Relaxed surfaces of GaO2H2F (P-1)

Miller indices refer to the conventional cell with roughly a = 6.4 Å, b = 6.4 Å, c = 6.4 Å, alpha = 109.7°, beta = 109.7°, gamma = 109.1°. A slab's termination, or an adsorbate's site, needn't be the most stable one. Unless it was free, the lattice is the bulk crystal's, which may come from another functional.

A (11-1) slab (12 F, 12 Ga, 24 H and 24 O atoms), relaxed in r2SCAN+rVV10:
72
Lattice="7.3683 0 0 0.0038 7.4438 0 0 0 25.0971" pbc="T T F"
F 1.36 2.11 7.069
F 1.309 5.325 7.068
H 3.658 2.292 7.315
H 1.983 7.431 7.433
H 4.086 0.01 8.209
O 5.062 0.021 8.346
O 3.758 2.386 8.274
H 3.766 4.113 8.336
O 2.248 0.002 8.369
O 3.755 5.088 8.449
Ga 1.781 1.881 8.796
Ga 1.845 5.544 8.759
Ga 5.454 1.815 8.958
Ga 5.449 5.655 8.977
O 6.008 3.723 9.099
H 6.997 3.723 9.086
H 7.309 7.08 9.196
O 7.263 6.1 9.306
O 7.273 1.345 9.354
O 1.409 3.725 9.355
H 7.316 1.371 10.341
H 1.484 3.737 10.332
F 2.255 1.586 10.653
F 4.937 1.552 10.734
F 2.235 5.889 10.685
F 4.954 5.993 10.78
H 5.885 3.738 11.034
H 7.353 6.108 11.069
O 5.92 3.744 12.012
O 7.325 1.359 12.114
O 1.325 3.742 12.149
O 7.33 6.131 12.059
H 7.326 0.371 12.19
H 0.343 3.753 12.199
Ga 1.806 1.898 12.549
Ga 5.49 1.898 12.549
Ga 1.808 5.62 12.549
Ga 5.492 5.62 12.549
H 3.269 0.043 12.898
O 2.288 0.054 12.949
H 3.654 3.425 12.907
O 3.656 2.437 12.983
O 3.654 5.108 13.038
O 5.061 0.052 13.085
H 3.631 5.132 14.028
H 5.096 0.058 14.063
F 6.03 5.247 14.317
F 1.357 2.21 14.444
F 6.043 2.244 14.363
F 1.381 5.35 14.412
H 2.128 0.059 14.765
H 3.664 2.425 14.756
O 2.203 0.071 15.742
O 3.707 2.451 15.743
O 3.721 5.139 15.791
H 3.676 4.159 15.901
H 3.984 0.073 16.011
O 4.972 0.073 15.998
Ga 5.527 1.981 16.139
Ga 5.535 5.585 16.12
Ga 1.831 1.914 16.301
Ga 1.771 5.695 16.338
O 7.229 6.152 16.648
O 1.364 3.794 16.728
O 7.223 1.41 16.823
O 5.918 3.775 16.751
H 7.219 7.127 16.761
H 6.894 3.786 16.888
H 1.633 3.808 17.664
H 7.322 1.504 17.782
F 2.252 1.686 18.028
F 2.307 5.914 18.029

A (01-1) slab (8 F, 8 Ga, 16 H and 16 O atoms), relaxed in r2SCAN+rVV10 with the first 17 atoms held:
48
Lattice="6.3916 0 0 2.0879 6.0736 0 0 0 24.2052" pbc="T T F"
Ga 3.219 0.044 10.635
Ga 1.067 3.081 10.635
O 2.172 1.595 11.325
F 4.762 0.728 11.569
F 2.227 4.339 11.59
H 2.79 2.034 11.986
H 5.724 3.762 12.22
O 6.348 2.97 12.279
O 4.858 5.134 12.315
H 1.126 0.844 12.465
H 5.422 5.576 13.022
O 0.597 0.477 13.237
Ga 5.351 1.585 13.259
O 3.713 2.693 13.281
Ga 3.199 4.622 13.259
H 7.368 3.668 13.497
H 3.184 2.326 14.054
H 6.515 2.492 6.335
O 6.341 1.6 6.645
H 1.399 0.393 6.818
O 4.087 5.789 7.189
H 5.083 3.804 7.301
O 4.637 3.364 8.037
Ga 5.317 1.436 8.142
O 7.839 5.618 8.134
H 3.02 0.496 8.199
Ga 3.102 4.684 8.292
H 7.23 5.186 8.772
O 3.603 0.957 8.894
H 2.69 2.405 8.974
O 2.15 3.227 9.037
H 5.646 4.057 9.386
F 6.313 1.828 9.685
F 3.715 5.447 9.894
O 6.266 4.516 9.996
O 4.368 0.214 14.234
O 1.555 4.11 14.168
H 7.077 5.515 14.297
H 1.483 1.116 14.539
F 5.971 2.348 14.951
F 4.065 4.948 14.957
O 2.08 1.528 15.207
Ga 3.252 0.058 15.812
Ga 1.117 3.167 15.798
O 6.287 4.535 16.408
F 2.177 3.449 17.16
F 3.626 0.82 17.341
H 6.589 4.779 17.295

A (10-1) slab (8 F, 8 Ga, 16 H and 16 O atoms), relaxed in r2SCAN+rVV10 with the first 17 atoms held:
48
Lattice="6.3916 0 0 -2.1751 6.0425 0 0 0 24.3032" pbc="T T F"
H 0.929 3.846 10.273
Ga 1.044 1.504 10.985
O 1.493 3.451 11.007
Ga 3.152 4.525 10.985
O -1.58 5.599 10.962
H -1.017 5.204 11.696
F 2.587 1.03 12.041
F 4.124 3.215 12.057
H 0.627 4.048 12.247
H 5.342 0.31 12.585
O 2.638 5.5 12.649
O -0.003 1.672 12.674
O 0.003 4.491 12.905
H 0.615 1.315 13.382
Ga 5.284 3.008 13.623
Ga 1 6.029 13.623
H 3.56 4.7 13.863
H 1.388 5.609 6.155
O 1.037 5.131 6.909
H 4.91 1.16 7.147
H 0.736 3.289 7.147
O 0.337 2.47 7.501
O 4.273 1.502 7.787
Ga 3.122 0.041 8.46
H 1.344 1.747 8.508
Ga 5.32 2.938 8.609
O 1.942 1.33 9.222
H 3.043 2.891 9.213
O -0.138 4.564 9.161
O 3.69 3.615 9.33
H -0.749 5.005 9.813
F 2.153 5.788 9.891
F -0.582 1.944 10.132
O 4.079 1.587 14.297
O 4.197 4.344 14.532
O 1.544 0.489 14.565
H -1.162 5.695 14.596
H 3.464 2.029 14.922
F -0.029 2.763 15.21
F 1.614 5.05 15.19
H 5.056 0.88 15.704
Ga 0.976 1.416 16.165
Ga 3.209 4.573 16.164
O 5.707 0.434 16.278
O 2.415 2.761 16.268
H 2.87 2.427 17.062
F 4.25 4.082 17.493
F 1.733 0.674 17.57

A (11-1) slab (20 F, 20 Ga, 40 H and 40 O atoms), relaxed in r2SCAN+rVV10 with the first 44 atoms held:
120
Lattice="7.3683 0 0 0.0038 7.4438 0 0 0 32.5281" pbc="T T F"
H 3.311 0.04 12.945
H 3.645 3.457 12.933
O 2.309 0.047 13.029
O 3.638 2.451 13.011
O 5.027 0.047 13.064
O 3.638 5.077 13.061
H 5.089 0.048 14.067
H 3.637 5.112 14.067
F 1.287 2.258 14.43
F 5.985 2.254 14.412
F 1.289 5.289 14.401
F 5.986 5.285 14.383
H 2.181 0.051 14.745
H 3.637 2.43 14.746
O 2.243 0.052 15.749
O 4.961 0.052 15.784
O 3.635 2.465 15.751
O 3.636 5.092 15.801
H 3.959 0.059 15.867
H 3.629 4.085 15.88
Ga 1.781 1.923 16.264
Ga 5.466 1.923 16.264
Ga 1.783 5.645 16.264
Ga 5.467 5.645 16.264
H 7.306 7.204 16.648
O 5.971 3.793 16.744
H 6.972 3.786 16.661
O 7.299 6.197 16.727
O 7.296 1.38 16.777
O 1.32 3.793 16.779
H 7.294 1.415 17.783
H 1.382 3.794 17.783
F 2.276 1.588 18.098
F 4.947 1.592 18.117
F 2.278 6 18.127
F 4.948 6.004 18.145
H 5.843 3.798 18.461
H 7.298 6.177 18.461
O 7.293 1.395 19.517
O 1.254 3.799 19.499
O 5.904 3.799 19.465
O 7.297 6.212 19.467
H 7.286 0.388 19.595
H 0.252 3.806 19.583
F 1.353 2.109 7.093
F 1.302 5.325 7.092
H 3.661 2.287 7.339
H 1.983 7.43 7.453
H 4.083 0.008 8.252
O 3.756 2.383 8.298
O 2.246 0 8.389
O 5.059 0.019 8.392
H 3.764 4.111 8.354
O 3.754 5.086 8.469
Ga 1.779 1.879 8.818
Ga 1.844 5.542 8.78
Ga 5.451 1.817 8.991
Ga 5.448 5.649 9.008
O 6.01 3.722 9.116
H 6.997 3.722 9.104
H 7.31 7.077 9.224
O 7.265 6.098 9.337
O 7.273 1.346 9.383
O 1.416 3.722 9.379
H 7.313 1.37 10.37
H 1.477 3.734 10.359
F 2.256 1.557 10.678
F 2.245 5.913 10.707
F 4.938 1.588 10.768
F 4.957 5.952 10.813
H 5.876 3.742 11.088
H 7.345 6.113 11.096
O 7.326 1.355 12.149
O 1.325 3.741 12.135
O 5.929 3.746 12.064
O 7.336 6.136 12.087
H 7.323 0.367 12.219
H 0.344 3.752 12.205
Ga 1.809 1.894 12.554
Ga 5.488 1.901 12.6
Ga 1.812 5.617 12.551
Ga 5.498 5.618 12.596
Ga 5.443 1.944 19.928
Ga 5.437 5.671 19.932
Ga 1.753 1.951 19.975
Ga 1.755 5.672 19.977
H 3.219 0.093 20.323
H 3.608 3.479 20.309
O 2.238 0.104 20.393
O 3.605 2.49 20.379
O 3.599 5.154 20.441
O 5.002 0.099 20.464
H 5.055 0.103 21.44
H 3.59 5.176 21.432
F 5.978 5.337 21.716
F 1.307 2.288 21.85
F 5.993 2.258 21.76
F 1.322 5.377 21.821
H 2.086 0.111 22.169
H 3.618 2.476 22.158
O 2.147 0.123 23.149
O 3.659 2.5 23.145
O 3.67 5.191 23.191
H 3.625 4.212 23.304
H 3.934 0.123 23.424
O 4.922 0.123 23.412
Ga 5.48 2.028 23.537
Ga 5.487 5.64 23.52
Ga 1.784 1.966 23.71
Ga 1.723 5.747 23.748
O 1.317 3.845 24.139
O 5.873 3.827 24.136
O 7.181 6.203 24.059
O 7.175 1.462 24.23
H 7.171 7.178 24.174
H 6.848 3.837 24.276
H 1.584 3.859 25.075
H 7.27 1.558 25.189
F 2.21 1.737 25.435
F 2.265 5.964 25.437
